Relaxed structures from a DFT study of the reaction Cl* + H* → HCl(g) (recombinative desorption) at the two atoms of one dimer (Si-Cl and Ge-H) on otherwise clean Si0.75Ge0.25(001)-2×1, strained to the lattice of Si (−1.0%)

They can include metastable forms and reference structures, such as a clean host or a free molecule. Learned potentials proposed many of the starting structures, and made any amorphous part.

A slab (ClGe28H33Si84), relaxed in r2SCAN+rVV10 with the first 64 atoms held:
146
Lattice="15.3748 0 0 0 15.3748 0 0 0 25" pbc="T T F"
H 1.922 0.796 6.033
H 5.766 0.796 6.033
H 9.609 0.796 6.033
H 13.453 0.758 6
H 1.922 3.047 6.033
H 5.766 3.047 6.033
H 9.609 3.047 6.033
H 13.453 3.085 6
H 1.922 4.64 6.033
H 5.766 4.64 6.033
H 9.609 4.602 6
H 13.453 4.602 6
H 1.922 6.891 6.033
H 5.766 6.891 6.033
H 9.609 6.929 6
H 13.453 6.929 6
H 1.922 8.446 6
H 5.766 8.483 6.033
H 9.609 8.483 6.033
H 13.453 8.483 6.033
H 5.766 10.735 6.033
H 9.609 10.735 6.033
H 13.453 10.735 6.033
H 1.922 10.773 6
H 1.922 12.327 6.033
H 5.766 12.327 6.033
H 9.609 12.327 6.033
H 13.453 12.327 6.033
H 1.922 14.579 6.033
H 5.766 14.579 6.033
H 9.609 14.579 6.033
H 13.453 14.579 6.033
Si 1.922 1.922 7.009
Si 5.766 1.922 7.009
Si 9.609 1.922 7.009
Ge 13.453 1.922 7.009
Si 1.922 5.766 7.009
Si 5.766 5.766 7.009
Ge 9.609 5.766 7.009
Ge 13.453 5.766 7.009
Ge 1.922 9.609 7.009
Si 5.766 9.609 7.009
Si 9.609 9.609 7.009
Si 13.453 9.609 7.009
Si 1.922 13.453 7.009
Si 5.766 13.453 7.009
Si 9.609 13.453 7.009
Si 13.453 13.453 7.009
Si 0 1.922 8.391
Ge 3.844 1.922 8.391
Si 7.687 1.922 8.391
Si 11.531 1.922 8.391
Ge 0 5.766 8.391
Si 3.844 5.766 8.391
Si 7.687 5.766 8.391
Si 11.531 5.766 8.391
Si 0 9.609 8.391
Si 3.844 9.609 8.391
Si 7.687 9.609 8.391
Si 11.531 9.609 8.391
Ge 0 13.453 8.391
Ge 3.844 13.453 8.391
Si 7.687 13.453 8.391
Si 11.531 13.453 8.391
Si 7.65 3.846 9.74
Si 11.599 3.844 9.744
Si 7.699 11.529 9.74
Si 11.566 11.53 9.746
Si 7.631 0.002 9.761
Ge 11.545 -0.001 9.798
Si 15.323 0.025 9.78
Si 15.357 3.816 9.775
Si 3.881 3.866 9.766
Si 3.849 7.691 9.75
Ge 7.629 7.684 9.791
Ge 11.543 7.688 9.774
Si 15.353 7.716 9.768
Si 0.006 11.506 9.762
Si 3.881 11.51 9.757
Ge 3.856 15.37 9.85
Si 1.938 3.837 11.045
Si 1.95 11.522 11.042
Si 9.632 11.518 11.047
Ge 9.624 3.848 11.06
Si 1.911 7.697 11.051
Si 9.593 7.687 11.097
Si 1.854 15.371 11.107
Si 9.547 15.369 11.079
Si 5.778 3.842 11.183
Si 13.473 3.814 11.212
Si 5.7 7.686 11.216
Ge 13.482 11.533 11.232
Ge 5.8 11.561 11.213
Si 13.461 0.011 11.254
Ge 13.472 7.715 11.269
Si 5.784 15.353 11.264
Si 1.907 1.934 12.402
Si 9.61 1.901 12.424
Si 1.907 5.763 12.369
Si 9.662 5.787 12.424
Si 1.926 9.617 12.393
Si 9.662 9.608 12.394
Si 1.93 13.425 12.402
Si 9.599 13.438 12.381
Si 13.416 1.924 12.645
Ge 5.706 5.753 12.641
Si 13.506 13.481 12.648
Ge 5.728 1.939 12.663
Ge 13.458 5.719 12.697
Ge 5.742 9.593 12.673
Si 13.45 9.638 12.717
Si 5.793 13.468 12.691
Si 11.431 2.039 13.945
Si 3.692 2.081 13.944
Si 3.678 5.65 13.94
Ge 7.785 5.833 13.947
Si 0.138 5.872 13.94
Si 0.107 9.521 13.929
Si 7.819 9.591 13.894
Si 11.422 9.699 13.942
Si 3.761 13.321 13.914
Ge 11.471 13.374 13.936
Si 0.114 13.541 13.946
Ge 0.054 1.831 13.981
Ge 7.78 1.784 14.008
Si 11.414 5.681 13.967
Si 3.708 9.713 13.964
Si 7.815 13.55 13.951
Si 10.535 0.029 14.693
Si 1.02 3.866 14.718
Si 2.825 7.689 14.673
Si 0.996 11.53 14.692
Si 8.749 11.562 14.679
Ge 2.873 15.368 14.731
Ge 8.778 3.814 14.853
Ge 10.926 7.699 15.165
Si 8.491 7.751 15.174
Si 3.241 3.862 15.445
Si 11.086 3.851 15.45
Si 0.609 7.701 15.386
Si 10.953 11.511 15.414
Ge 3.282 11.539 15.547
Si 0.583 15.33 15.452
Si 8.326 15.308 15.466
H 11.424 7.719 16.616
Cl 7.671 7.79 17.08

A slab (ClGe28H33Si84), relaxed in r2SCAN+rVV10 with the first 64 atoms held:
146
Lattice="15.3748 0 0 0 15.3748 0 0 0 25" pbc="T T F"
H 1.922 0.796 6.033
H 5.766 0.796 6.033
H 9.609 0.796 6.033
H 13.453 0.758 6
H 1.922 3.047 6.033
H 5.766 3.047 6.033
H 9.609 3.047 6.033
H 13.453 3.085 6
H 1.922 4.64 6.033
H 5.766 4.64 6.033
H 9.609 4.602 6
H 13.453 4.602 6
H 1.922 6.891 6.033
H 5.766 6.891 6.033
H 9.609 6.929 6
H 13.453 6.929 6
H 1.922 8.446 6
H 5.766 8.483 6.033
H 9.609 8.483 6.033
H 13.453 8.483 6.033
H 5.766 10.735 6.033
H 9.609 10.735 6.033
H 13.453 10.735 6.033
H 1.922 10.773 6
H 1.922 12.327 6.033
H 5.766 12.327 6.033
H 9.609 12.327 6.033
H 13.453 12.327 6.033
H 1.922 14.579 6.033
H 5.766 14.579 6.033
H 9.609 14.579 6.033
H 13.453 14.579 6.033
Si 1.922 1.922 7.009
Si 5.766 1.922 7.009
Si 9.609 1.922 7.009
Ge 13.453 1.922 7.009
Si 1.922 5.766 7.009
Si 5.766 5.766 7.009
Ge 9.609 5.766 7.009
Ge 13.453 5.766 7.009
Ge 1.922 9.609 7.009
Si 5.766 9.609 7.009
Si 9.609 9.609 7.009
Si 13.453 9.609 7.009
Si 1.922 13.453 7.009
Si 5.766 13.453 7.009
Si 9.609 13.453 7.009
Si 13.453 13.453 7.009
Si 0 1.922 8.391
Ge 3.844 1.922 8.391
Si 7.687 1.922 8.391
Si 11.531 1.922 8.391
Ge 0 5.766 8.391
Si 3.844 5.766 8.391
Si 7.687 5.766 8.391
Si 11.531 5.766 8.391
Si 0 9.609 8.391
Si 3.844 9.609 8.391
Si 7.687 9.609 8.391
Si 11.531 9.609 8.391
Ge 0 13.453 8.391
Ge 3.844 13.453 8.391
Si 7.687 13.453 8.391
Si 11.531 13.453 8.391
Si 7.607 3.847 9.742
Si 11.558 3.842 9.74
Si 7.657 11.528 9.745
Si 11.531 11.53 9.74
Si 7.677 0.002 9.762
Ge 11.588 0.001 9.796
Si 15.357 0.025 9.777
Si 15.325 3.815 9.773
Si 3.842 3.866 9.77
Si 0.024 7.714 9.766
Si 3.895 7.691 9.75
Ge 7.661 7.684 9.791
Ge 11.575 7.687 9.78
Si 3.843 11.51 9.763
Si 15.35 11.508 9.763
Ge 3.908 15.372 9.841
Si 1.965 7.696 11.049
Si 9.593 11.514 11.04
Si 1.909 0.009 11.081
Si 1.89 3.839 11.054
Ge 9.577 3.839 11.056
Si 9.63 7.68 11.104
Si 1.905 11.532 11.055
Si 9.604 15.373 11.083
Si 13.425 3.802 11.198
Si 5.725 3.854 11.192
Si 5.747 7.689 11.228
Ge 13.434 11.539 11.222
Ge 5.746 11.553 11.229
Si 13.507 0.008 11.257
Ge 13.524 7.714 11.262
Si 5.84 15.356 11.261
Si 1.907 1.925 12.399
Si 9.591 1.904 12.438
Si 1.912 5.766 12.378
Si 9.596 5.773 12.425
Si 1.925 9.614 12.396
Si 9.599 9.608 12.396
Si 9.59 13.432 12.372
Si 1.921 13.459 12.392
Si 13.407 1.922 12.643
Ge 5.727 1.938 12.653
Ge 13.487 5.71 12.674
Ge 5.738 5.76 12.662
Ge 5.777 9.59 12.704
Si 13.48 9.639 12.7
Si 5.784 13.474 12.689
Si 13.498 13.474 12.654
Si 3.693 1.83 13.945
Si 11.42 1.818 13.942
Si 11.432 5.761 13.916
Si 3.697 5.872 13.938
Si 11.442 9.59 13.9
Si 0.121 9.734 13.948
Si 0.112 13.334 13.933
Si 7.81 13.342 13.93
Si 3.745 13.597 13.91
Ge 11.456 13.569 13.942
Ge 0.047 2.026 13.967
Ge 7.755 2.046 14.041
Si 0.148 5.646 13.959
Ge 7.803 5.718 14.001
Si 3.716 9.462 13.952
Si 7.845 9.704 13.952
Si 10.509 3.798 14.739
Si 2.824 3.853 14.679
Si 0.994 7.695 14.674
Ge 2.875 11.539 14.736
Si 10.482 11.553 14.701
Si 0.981 15.351 14.7
Si 8.691 15.363 14.689
Si 8.347 7.743 15.136
Ge 10.786 7.685 15.194
Si 10.911 0.028 15.43
Si 3.202 7.67 15.411
Si 0.575 11.54 15.437
Si 8.27 11.538 15.41
Ge 3.267 0.005 15.536
Si 0.624 3.869 15.464
Ge 8.262 3.881 15.673
H 11.382 7.698 16.606
Cl 7.601 7.768 17.074

A slab (Ge28H32Si84), relaxed in r2SCAN+rVV10 with the first 64 atoms held:
144
Lattice="15.3748 0 0 0 15.3748 0 0 0 25" pbc="T T F"
H 1.922 0.796 6.033
H 5.766 0.796 6.033
H 9.609 0.796 6.033
H 13.453 0.758 6
H 1.922 3.047 6.033
H 5.766 3.047 6.033
H 9.609 3.047 6.033
H 13.453 3.085 6
H 1.922 4.64 6.033
H 5.766 4.64 6.033
H 9.609 4.602 6
H 13.453 4.602 6
H 1.922 6.891 6.033
H 5.766 6.891 6.033
H 9.609 6.929 6
H 13.453 6.929 6
H 1.922 8.446 6
H 5.766 8.483 6.033
H 9.609 8.483 6.033
H 13.453 8.483 6.033
H 5.766 10.735 6.033
H 9.609 10.735 6.033
H 13.453 10.735 6.033
H 1.922 10.773 6
H 1.922 12.327 6.033
H 5.766 12.327 6.033
H 9.609 12.327 6.033
H 13.453 12.327 6.033
H 1.922 14.579 6.033
H 5.766 14.579 6.033
H 9.609 14.579 6.033
H 13.453 14.579 6.033
Si 1.922 1.922 7.009
Si 5.766 1.922 7.009
Si 9.609 1.922 7.009
Ge 13.453 1.922 7.009
Si 1.922 5.766 7.009
Si 5.766 5.766 7.009
Ge 9.609 5.766 7.009
Ge 13.453 5.766 7.009
Ge 1.922 9.609 7.009
Si 5.766 9.609 7.009
Si 9.609 9.609 7.009
Si 13.453 9.609 7.009
Si 1.922 13.453 7.009
Si 5.766 13.453 7.009
Si 9.609 13.453 7.009
Si 13.453 13.453 7.009
Si 0 1.922 8.391
Ge 3.844 1.922 8.391
Si 7.687 1.922 8.391
Si 11.531 1.922 8.391
Ge 0 5.766 8.391
Si 3.844 5.766 8.391
Si 7.687 5.766 8.391
Si 11.531 5.766 8.391
Si 0 9.609 8.391
Si 3.844 9.609 8.391
Si 7.687 9.609 8.391
Si 11.531 9.609 8.391
Ge 0 13.453 8.391
Ge 3.844 13.453 8.391
Si 7.687 13.453 8.391
Si 11.531 13.453 8.391
Si 7.604 3.848 9.739
Si 11.558 3.845 9.742
Si 3.895 7.691 9.748
Si 7.653 11.528 9.742
Si 11.531 11.528 9.741
Si 7.675 0.002 9.76
Ge 11.589 0 9.794
Si 15.359 0.025 9.774
Si 15.321 3.816 9.774
Si 3.839 3.867 9.77
Si 0.023 7.714 9.765
Ge 7.674 7.684 9.796
Ge 11.583 7.686 9.784
Si 3.839 11.51 9.763
Si 15.346 11.507 9.765
Ge 3.908 15.371 9.84
Si 1.965 7.698 11.046
Si 9.588 11.516 11.032
Si 1.909 0.01 11.08
Si 9.603 0 11.077
Si 1.888 3.839 11.055
Ge 9.571 3.847 11.053
Si 9.643 7.68 11.118
Si 1.901 11.533 11.056
Si 5.724 3.849 11.19
Si 13.424 3.808 11.204
Si 5.753 7.693 11.22
Ge 13.43 11.529 11.229
Ge 5.744 11.556 11.227
Si 13.511 0.007 11.251
Ge 13.532 7.711 11.269
Si 5.841 15.355 11.259
Si 1.91 1.925 12.4
Si 9.594 1.907 12.427
Si 1.912 5.77 12.375
Si 1.924 9.614 12.395
Si 9.63 9.617 12.409
Si 9.591 13.433 12.363
Si 1.922 13.461 12.393
Si 9.629 5.771 12.454
Si 13.412 1.92 12.636
Ge 5.727 5.766 12.649
Si 13.5 13.473 12.647
Ge 5.73 1.935 12.651
Ge 13.474 5.712 12.689
Ge 5.771 9.588 12.698
Si 13.463 9.631 12.715
Si 5.786 13.474 12.689
Si 3.697 1.825 13.944
Si 11.424 1.825 13.923
Si 3.694 5.874 13.937
Si 0.117 9.729 13.945
Si 0.11 13.331 13.932
Si 7.815 13.335 13.926
Si 3.747 13.597 13.91
Ge 11.457 13.556 13.927
Ge 0.049 2.025 13.965
Ge 7.761 2.044 14.03
Si 0.147 5.647 13.957
Ge 7.771 5.692 14.024
Si 11.446 5.85 13.976
Si 3.714 9.462 13.953
Si 11.445 9.501 13.953
Si 7.83 9.733 13.959
Si 2.832 3.85 14.677
Si 10.571 3.84 14.712
Si 0.995 7.693 14.676
Si 8.709 7.732 14.726
Ge 2.876 11.54 14.739
Si 10.532 11.508 14.681
Si 0.978 15.347 14.7
Si 8.698 15.359 14.677
Si 10.917 0.027 15.413
Si 3.206 7.67 15.415
Si 0.575 11.535 15.433
Si 8.312 11.545 15.424
Ge 3.267 0.003 15.538
Si 0.634 3.868 15.458
Ge 10.998 7.689 15.554
Ge 8.315 3.86 15.671

A slab (Ge28H32Si84), relaxed in r2SCAN+rVV10 with the first 64 atoms held:
144
Lattice="15.3748 0 0 0 15.3748 0 0 0 25" pbc="T T F"
H 1.922 0.796 6.033
H 5.766 0.796 6.033
H 9.609 0.796 6.033
H 13.453 0.758 6
H 1.922 3.047 6.033
H 5.766 3.047 6.033
H 9.609 3.047 6.033
H 13.453 3.085 6
H 1.922 4.64 6.033
H 5.766 4.64 6.033
H 9.609 4.602 6
H 13.453 4.602 6
H 1.922 6.891 6.033
H 5.766 6.891 6.033
H 9.609 6.929 6
H 13.453 6.929 6
H 1.922 8.446 6
H 5.766 8.483 6.033
H 9.609 8.483 6.033
H 13.453 8.483 6.033
H 5.766 10.735 6.033
H 9.609 10.735 6.033
H 13.453 10.735 6.033
H 1.922 10.773 6
H 1.922 12.327 6.033
H 5.766 12.327 6.033
H 9.609 12.327 6.033
H 13.453 12.327 6.033
H 1.922 14.579 6.033
H 5.766 14.579 6.033
H 9.609 14.579 6.033
H 13.453 14.579 6.033
Si 1.922 1.922 7.009
Si 5.766 1.922 7.009
Si 9.609 1.922 7.009
Ge 13.453 1.922 7.009
Si 1.922 5.766 7.009
Si 5.766 5.766 7.009
Ge 9.609 5.766 7.009
Ge 13.453 5.766 7.009
Ge 1.922 9.609 7.009
Si 5.766 9.609 7.009
Si 9.609 9.609 7.009
Si 13.453 9.609 7.009
Si 1.922 13.453 7.009
Si 5.766 13.453 7.009
Si 9.609 13.453 7.009
Si 13.453 13.453 7.009
Si 0 1.922 8.391
Ge 3.844 1.922 8.391
Si 7.687 1.922 8.391
Si 11.531 1.922 8.391
Ge 0 5.766 8.391
Si 3.844 5.766 8.391
Si 7.687 5.766 8.391
Si 11.531 5.766 8.391
Si 0 9.609 8.391
Si 3.844 9.609 8.391
Si 7.687 9.609 8.391
Si 11.531 9.609 8.391
Ge 0 13.453 8.391
Ge 3.844 13.453 8.391
Si 7.687 13.453 8.391
Si 11.531 13.453 8.391
Si 7.648 3.847 9.74
Si 11.605 3.844 9.739
Si 7.697 11.529 9.738
Si 11.573 11.53 9.74
Si 7.631 0.002 9.76
Ge 11.549 -0.001 9.794
Si 15.323 0.025 9.779
Si 15.361 3.817 9.774
Si 3.886 3.867 9.769
Si 3.849 7.691 9.751
Ge 7.62 7.685 9.796
Ge 11.527 7.689 9.782
Si 15.349 7.715 9.767
Si 0.013 11.506 9.76
Si 3.889 11.507 9.761
Ge 3.855 15.369 9.848
Si 1.941 3.838 11.044
Ge 9.631 3.849 11.048
Si 1.907 7.696 11.048
Si 1.956 11.519 11.043
Si 9.637 11.529 11.03
Si 9.552 0 11.07
Si 9.576 7.694 11.117
Si 1.854 15.37 11.105
Si 5.781 3.849 11.194
Si 13.475 3.811 11.208
Si 5.693 7.688 11.228
Ge 5.807 11.548 11.226
Ge 13.487 11.536 11.225
Si 13.46 0.012 11.252
Ge 13.462 7.715 11.265
Si 5.783 15.351 11.26
Si 1.907 1.933 12.4
Si 9.61 1.905 12.412
Si 1.9 5.764 12.369
Si 9.624 5.778 12.437
Si 1.926 9.613 12.393
Si 9.624 9.634 12.404
Si 1.932 13.424 12.401
Si 9.601 13.443 12.365
Si 13.413 1.924 12.644
Si 13.506 13.479 12.644
Ge 5.729 1.934 12.658
Ge 13.459 5.72 12.691
Ge 5.716 5.758 12.663
Ge 5.766 9.584 12.705
Si 13.458 9.638 12.709
Si 5.793 13.467 12.688
Si 11.425 2.044 13.936
Si 3.693 2.076 13.942
Si 3.672 5.652 13.938
Si 0.134 5.873 13.944
Si 0.109 9.52 13.93
Si 11.434 9.759 13.933
Si 3.762 13.321 13.914
Ge 11.469 13.363 13.924
Si 0.113 13.543 13.942
Si 7.822 13.534 13.931
Ge 0.052 1.828 13.976
Ge 7.783 1.782 13.993
Si 11.421 5.611 13.969
Ge 7.78 5.919 14.004
Si 7.829 9.499 13.97
Si 3.709 9.708 13.964
Si 10.54 0.025 14.675
Si 1.014 3.863 14.719
Si 2.81 7.689 14.672
Si 0.99 11.533 14.695
Si 8.71 11.52 14.67
Ge 2.868 15.366 14.73
Ge 8.717 3.845 14.846
Ge 10.59 7.695 14.766
Si 3.234 3.861 15.437
Si 0.596 7.702 15.395
Si 10.925 11.531 15.437
Si 8.336 15.299 15.448
Si 11.037 3.821 15.475
Si 8.304 7.753 15.504
Ge 3.278 11.536 15.543
Si 0.576 15.331 15.452
